Relaxed structures: amorphous SiO2/HfO2 with an oxide layer of 75% Al and 25% U

Each slab has the added oxide between SiO2 below and HfO2 above. Learned potentials melted, quenched and relaxed it. DFT then relaxed only its middle, for up to 12 steps.

A slab (Al6Hf24O111Si24U2), relaxed in r2SCAN:
167
Lattice="10.5 0 0 0 10.5 0 0 0 29" pbc="T T F"
O 8.124 0.929 5.21
O 9.106 3.44 5.41
O 7.974 6.078 5.354
O 7.489 8.835 5.427
O 5.513 0.102 5.523
O 0.269 1.223 5.482
Si 9.298 1.867 5.848
Si 7.098 10.354 5.871
O 2.879 0.58 6.022
O 4.642 2.486 6.114
Si 8.251 4.642 6.132
O 5.643 7.14 6.147
Si 7.268 7.373 6.107
O 6.774 4.021 6.332
O 1.047 9.253 6.286
Si 1.318 0.357 6.402
Si 4.408 0.924 6.406
O 4.247 4.987 6.369
O 2.831 7.26 6.466
Si 5.257 3.793 6.801
Si 4.265 6.544 6.789
Si 1.547 7.996 7.193
O 7.22 0.104 7.483
O 9.171 1.807 7.468
O 9.016 5.047 7.521
O 0.276 7.023 7.475
O 8.074 7.434 7.541
O 1.049 0.831 7.939
O 4.71 0.629 7.996
Si 9.333 6.546 8.095
O 5.75 8.758 8.3
O 5.366 3.629 8.414
O 4.401 6.579 8.411
Si 6.03 10.327 8.537
Si 10.263 1.562 8.62
O 2.059 8.61 8.6
O 2.837 3.448 8.973
O 0.23 3.004 9.267
Si 5.054 7.719 9.346
Si 4.396 3.591 9.698
O 9.459 6.35 9.663
O 9.85 0.597 9.826
Si 1.525 3.646 9.857
O 6.446 0.117 10.042
Si 2.551 9.258 9.991
O 3.096 0.285 10.078
O 6.276 7.156 10.211
O 3.895 8.365 10.305
O 4.579 4.865 10.648
O 4.448 2.337 10.69
O 9.317 8.687 10.732
O 1.228 9.367 10.896
Si 10.227 10.006 11.008
Si 9.481 7.122 11.09
O 1.448 4.387 11.215
Si 3.772 1.026 11.354
O 0.393 6.699 11.743
Si 6.434 10.425 11.679
Si 6.707 7.33 11.77
O 8.178 6.659 11.927
O 4.882 0.152 12.1
O 3.015 6.218 12.134
O 6.754 8.899 12.121
Si 4.432 5.417 12.2
O 7.355 1.025 12.32
Si 1.507 5.694 12.329
O 9.949 0.184 12.406
O 2.658 1.305 12.498
O 5.598 6.482 12.57
Al 8.826 1.298 13.188
O 9.527 2.893 13.315
O 4.485 4.236 13.27
O 2.096 9.322 13.538
O 9.692 8.284 13.715
Si 2.397 0.398 13.841
O 1.273 5.383 13.85
O 0.931 0.743 14.473
Al 8.794 3.818 14.525
O 7.151 4.35 14.557
Al 5.415 4.125 14.732
O 7.306 7.494 14.794
O 8.456 1.194 14.935
U 0.417 8.859 14.851
O 3.472 0.659 15.017
O 9.415 5.443 15.034
O 5.303 5.68 15.621
O 1.405 3.275 15.723
O 5.134 2.817 15.817
Hf 0.831 5.123 15.821
Hf 0.058 1.789 15.904
U 7.544 6.154 15.953
O 1.758 9.311 16.1
O 9.287 3.296 16.189
O 2.273 6.58 16.318
O 6.067 0.066 16.467
Al 7.822 0.54 16.47
O 10.058 7.572 16.468
O 9.569 10.235 16.49
Hf 4.496 1.221 16.574
Al 3.967 6.129 16.636
O 4.416 7.652 17.39
O 7.379 7.509 17.559
O 3.864 4.815 17.729
O 7.755 4.977 17.699
O 7.778 1.869 17.813
O 0.239 4.847 17.846
Hf 2.495 8.425 17.763
O 0.378 1.894 17.912
Hf 9.411 8.692 18.003
O 7.69 9.863 18.127
O 3.917 9.982 18.147
Hf 9.229 3.413 18.285
Hf 5.825 8.877 18.257
O 0.741 9.481 18.429
O 4.177 2.062 18.759
O 1.899 7.214 19.139
O 9.374 7.151 19.349
Hf 4.066 4.015 19.381
Hf 0.497 0.664 19.526
Hf 0.583 5.855 19.547
Hf 7.474 6.166 19.495
Hf 7.75 0.808 19.57
Al 4.026 0.542 19.707
O 6.157 7.645 19.732
O 9.316 2.06 19.861
O 5.763 10.414 19.877
O 2.216 4.526 20.048
O 5.898 4.687 19.972
O 9.192 4.703 19.981
O 9.306 10.018 19.98
O 2.356 0.087 20.085
O 0.557 0.757 21.662
O 4.057 0.764 21.658
O 7.557 0.765 21.66
O 0.561 6.007 21.666
O 4.058 6.016 21.663
O 7.557 6.017 21.666
O 0.558 8.731 21.847
O 0.559 3.482 21.856
O 4.058 3.49 21.859
O 7.561 3.491 21.854
O 4.059 8.738 21.861
O 7.557 8.738 21.859
Hf 2.308 4.603 22.148
Hf 5.809 4.607 22.144
Hf 9.311 4.605 22.147
Hf 2.307 9.852 22.14
Hf 5.807 9.855 22.146
Hf 9.309 9.854 22.141
Hf 0.557 2.014 23.247
Hf 4.057 2.017 23.244
Hf 7.558 2.021 23.243
Hf 0.558 7.269 23.245
Hf 4.057 7.267 23.249
Hf 7.557 7.27 23.25
O 2.306 0.722 23.612
O 5.805 0.727 23.615
O 9.307 0.724 23.614
O 2.31 5.974 23.62
O 5.806 5.976 23.618
O 9.308 5.976 23.619
O 2.306 3.164 23.676
O 5.81 3.167 23.668
O 9.308 3.166 23.673
O 2.303 8.416 23.671
O 5.808 8.418 23.677
O 9.311 8.418 23.67

A slab (Al6Hf24O111Si24U2), relaxed in r2SCAN:
167
Lattice="10.5 0 0 0 10.5 0 0 0 29" pbc="T T F"
O 7.371 4.934 5.41
O 4.651 5.591 5.382
O 2.756 3.813 5.618
O 6.246 7.569 5.597
O 1.428 1.684 5.657
O 9.384 2.866 5.652
O 9.777 0.232 5.922
Si 6.162 5.963 5.899
O 4.251 1.66 6.084
Si 10.389 1.69 6.226
Si 8.045 3.649 6.239
Si 3.29 5.213 6.201
O 2.093 6.323 6.213
O 6.211 10.37 6.223
Si 2.782 2.344 6.306
O 6.855 2.518 6.262
O 8.3 8.687 6.37
Si 6.706 8.83 6.543
O 0.492 8.458 6.56
Si 5.757 1.38 6.697
Si 9.676 9.382 6.806
Si 1.117 7.121 7.252
O 6.214 5.723 7.505
O 8.59 4.231 7.678
O 3.717 4.89 7.731
O 10.267 6.33 7.738
O 10.495 1.789 7.857
O 2.528 2.356 7.925
O 6.161 8.542 8.04
O 5.701 1.542 8.31
O 9.468 9.701 8.376
O 0.676 4.146 8.542
Si 9.78 4.975 8.504
Si 5.046 5.304 8.537
O 2.06 7.514 8.523
Si 1.121 2.605 8.699
O 5.561 4.063 9.386
O 4.74 6.658 9.376
Si 5.557 8.057 9.435
Si 5.582 2.465 9.636
Si 9.769 9.879 9.931
Si 1.543 7.993 10.02
O 4.662 9.281 9.986
O 0.832 9.459 10.002
O 9.383 5.042 10.084
O 1.494 2.166 10.213
O 9.182 0.8 10.425
O 4.226 2.117 10.402
O 6.783 7.709 10.423
O 6.935 2.232 10.476
O 0.525 6.89 10.593
O 9.055 8.838 10.947
Si 2.819 1.824 11.142
O 2.705 8.098 11.114
Si 7.873 1.238 11.314
Si 10.048 5.862 11.326
Si 3.707 9.36 11.313
O 2.862 0.223 11.41
Si 7.894 7.933 11.525
O 6.981 0 11.818
O 8.668 6.54 11.944
O 2.76 2.677 12.479
O 8.423 2.003 12.61
O 4.581 9.105 12.614
O 0.191 5.295 12.68
O 6.602 4.933 12.839
O 7.213 8.135 12.995
Al 6.166 9.614 13.023
O 2.78 5.133 13.905
U 7.52 5.871 13.995
Al 3.25 3.033 14.084
Al 1.131 5.75 14.098
Si 8.779 1.882 14.172
O 10.353 2.154 14.298
O 5.098 6.679 14.332
O 4.16 1.446 14.494
O 4.758 3.955 14.738
O 1.052 7.473 14.739
O 5.871 9.809 14.739
O 8.53 0.39 14.84
O 7.913 3.112 14.845
Si 4.105 5.46 14.809
O 8.785 6.802 14.948
O 1.257 0.107 15.175
Al 5.099 8.238 15.204
O 2.101 2.71 15.391
Si 0.858 1.657 15.477
Al 1.761 8.963 15.522
O 0.431 5.117 15.609
O 3.523 8.923 15.565
O 6.76 5.32 15.997
U 4.224 0.604 16.207
O 6.479 1.201 16.217
Hf 6.397 3.232 16.177
O 6.605 8.116 16.182
O 3.657 5.816 16.291
Hf 7.535 10.056 16.325
Hf 10.415 6.956 16.509
O 0.102 2.132 16.901
O 1.095 8.516 17.118
O 4.676 2.489 17.185
O 2.507 0.681 17.341
Hf 0.627 4.05 17.402
O 8.772 8.192 17.444
O 9.096 5.698 17.488
Hf 7.159 6.677 17.497
O 5.034 10.013 17.649
O 7.333 3.232 17.898
O 1.317 6.149 17.875
O 8.518 0.248 18.063
O 5.214 7.035 18.096
O 2.347 3.805 18.21
Hf 3.519 5.421 18.222
Hf 8.713 2.131 18.993
O 9.837 3.939 19.049
O 5.025 4.453 18.99
Hf 1.509 7.857 19.138
Hf 1.784 0.559 19.168
Hf 5.202 2.549 19.191
Hf 4.903 8.575 19.249
Al 9.09 5.53 19.305
Hf 8.804 8.991 19.311
O 2.96 9.346 19.288
O 6.819 9.048 19.389
O 0.304 9.484 19.442
O 7.514 6.339 19.498
O 0.012 1.455 19.724
O 3.528 1.499 19.745
O 3.277 6.832 19.695
O 10.222 6.87 19.742
O 6.914 1.592 19.784
O 8.707 2.792 21.349
O 1.703 2.79 21.357
O 5.198 2.789 21.351
O 1.704 8.039 21.354
O 5.201 8.04 21.354
O 8.704 8.043 21.351
O 1.704 0.265 21.545
O 5.2 0.268 21.549
O 8.703 0.272 21.545
O 1.702 5.517 21.547
O 5.199 5.518 21.542
O 8.7 5.52 21.544
Hf 3.451 1.386 21.843
Hf 6.951 1.385 21.836
Hf 10.454 1.388 21.838
Hf 3.45 6.637 21.838
Hf 6.95 6.637 21.837
Hf 10.45 6.636 21.837
Hf 1.701 4.052 22.939
Hf 5.199 4.051 22.932
Hf 8.701 4.05 22.932
Hf 1.702 9.301 22.936
Hf 5.201 9.3 22.937
Hf 8.702 9.303 22.933
O 3.452 2.763 23.311
O 6.952 2.762 23.302
O 10.451 2.762 23.309
O 3.451 8.012 23.309
O 6.953 8.012 23.305
O 10.452 8.014 23.305
O 3.451 5.204 23.365
O 6.948 5.201 23.358
O 10.449 5.203 23.362
O 3.45 10.453 23.369
O 6.952 10.453 23.362
O 10.452 10.455 23.363

A slab (Al6Hf24O111Si24U2), relaxed in r2SCAN:
167
Lattice="10.5 0 0 0 10.5 0 0 0 29" pbc="T T F"
O 0.847 8.879 5.131
O 0.932 1.259 5.347
O 0.265 6.257 5.458
O 2.784 7.264 5.473
Si 1.23 7.497 5.901
Si 0.783 10.255 5.982
O 1.045 3.868 6.052
O 8.918 4.305 6.12
O 5.348 8.243 6.083
O 4.71 5.647 6.211
Si 4.135 7.156 6.33
Si 10.377 4.962 6.365
Si 1.398 2.364 6.476
O 9.794 10.191 6.578
O 8.168 1.87 6.702
O 2.973 2.084 6.777
O 4.761 0.127 6.868
O 6.418 3.913 6.898
O 2.071 10.156 7
Si 7.937 3.423 7.075
O 7.31 9.97 7.083
Si 5.804 9.42 7.151
Si 8.584 0.428 7.325
Si 3.33 0.616 7.407
Si 5.347 4.935 7.527
O 1.03 7.616 7.531
O 0.608 2.029 7.857
O 10.328 5.417 7.927
O 3.703 7.353 7.889
O 4.253 4.157 8.436
O 5.888 6.121 8.549
O 8.192 3.64 8.648
Si 0.256 6.779 8.696
O 5.713 8.797 8.655
O 9.165 0.664 8.847
Si 4.938 7.411 8.945
O 3.46 0.611 9.014
Si 10.457 1.567 9.26
O 9.466 7.537 9.343
Si 4.117 3.584 9.961
O 1.25 6.449 9.954
O 1.04 0.713 10.102
O 10.154 2.895 10.127
Si 8.815 3.79 10.112
O 5.429 2.647 10.233
O 2.748 2.731 10.151
Si 2.59 1.132 10.262
O 4.314 7.517 10.435
O 8.969 5.322 10.534
Si 9.016 6.898 10.783
O 7.844 3.187 11.205
O 4.03 4.586 11.248
O 7.661 7.544 11.355
O 3.295 0.371 11.512
Si 6.416 2.583 11.53
Si 1.217 6.964 11.51
O 1.844 8.516 11.482
O 10.158 7.169 11.893
U 3.738 8.898 11.949
O 6.662 1.075 11.991
O 5.703 9.031 12.091
O 2.073 6.157 12.569
Si 7.075 8.328 12.625
O 5.798 3.458 12.739
Si 4.261 3.997 12.769
O 0.514 0.534 13.152
O 7.868 9.632 13.17
O 3.326 2.87 13.375
Si 6.992 0.589 13.504
O 3.688 7.993 13.7
O 4.364 5.23 13.886
O 6.771 7.333 13.851
Al 2.952 6.39 14.072
O 8.263 1.323 14.2
O 5.609 0.459 14.273
U 9.929 10.432 14.444
O 0.004 8.498 14.479
Al 3.21 2.436 15.103
Al 5.504 4.723 15.298
O 7.161 4.321 15.358
Si 6.496 7.557 15.442
O 3.213 0.663 15.495
O 9.845 5.66 15.572
O 2.151 6.254 15.553
O 1.865 3.31 15.7
O 6.108 9.074 15.818
O 8.781 9.689 15.845
O 4.639 3.305 15.931
Al 4.843 10.437 15.851
O 5.453 6.431 16.01
Al 8.617 4.539 16.216
Hf 9.867 7.622 16.269
O 0.69 0.841 16.354
O 7.775 7.23 16.371
Hf 1.156 4.885 16.53
O 9.954 3.389 16.842
Al 2.198 10.266 16.876
O 5.934 0.928 16.992
O 1.014 8.796 16.978
O 3.837 9.415 17.132
Hf 7.371 10.115 17.336
Si 10.478 1.899 17.383
O 8.981 1.227 17.726
O 7.969 5.049 17.837
O 3.522 1.689 17.914
Hf 5.142 2.799 17.938
O 10.47 6.373 17.89
O 9.13 8.646 18.061
O 5.029 4.916 18.152
Hf 6.382 6.42 18.152
O 2.075 4.741 18.318
O 6.303 8.531 18.39
O 0.9 1.989 18.717
O 2.106 10.088 18.877
Hf 0.688 8.536 18.987
O 6.785 2.709 19.078
Hf 3.988 8.823 19.08
Hf 9.253 5.443 19.341
O 2.417 7.454 19.271
O 7.4 0.011 19.389
Hf 3.459 5.329 19.471
Hf 2.698 1.474 19.617
Hf 8.381 1.819 19.592
O 7.602 6.652 19.707
O 4.838 6.93 19.786
Hf 8.152 8.661 19.767
O 4.046 3.316 19.891
O 9.556 3.528 19.996
O 4.355 0.024 20.057
O 9.951 10.049 20.076
O 10 7.197 20.155
O 3.37 1.693 21.682
O 8.617 1.692 21.679
O 3.365 5.185 21.684
O 8.614 5.185 21.686
O 3.368 8.684 21.686
O 8.617 8.682 21.684
O 0.643 1.688 21.879
O 5.894 1.687 21.874
O 0.64 5.187 21.888
O 5.891 5.185 21.881
O 0.642 8.684 21.882
O 5.892 8.685 21.879
Hf 4.777 3.436 22.167
Hf 10.027 3.436 22.171
Hf 4.777 6.934 22.168
Hf 10.028 6.936 22.174
Hf 4.78 10.437 22.168
Hf 10.031 10.436 22.166
Hf 2.115 1.687 23.266
Hf 7.364 1.687 23.263
Hf 2.114 5.185 23.271
Hf 7.362 5.185 23.269
Hf 2.113 8.684 23.27
Hf 7.363 8.684 23.267
O 3.406 3.436 23.641
O 8.656 3.435 23.643
O 3.405 6.935 23.639
O 8.655 6.936 23.644
O 3.408 10.438 23.638
O 8.656 10.439 23.633
O 0.965 3.434 23.698
O 6.215 3.435 23.692
O 0.965 6.938 23.702
O 6.215 6.936 23.695
O 0.967 10.437 23.692
O 6.217 10.438 23.692
